Relaxed crystal structures

Ir2MnSb (I4/mmm), relaxed in r2SCAN:
{"group": "I4/mmm", "cell": {"a": 4.126, "c": 7.29}, "sites": [["Ir", "4d", 0, 0.5, 0.25], ["Mn", "2a", 0, 0, 0], ["Sb", "2b", 0, 0, 0.5]]}

Mn2PbSb (P-6m2), relaxed in r2SCAN:
{"group": "P-6m2", "cell": {"a": 4.233, "c": 5.753}, "sites": [["Mn", "2g", 0, 0, 0.2386], ["Sb", "1c", "1/3", "2/3", 0], ["Pb", "1f", "2/3", "1/3", 0.5]]}
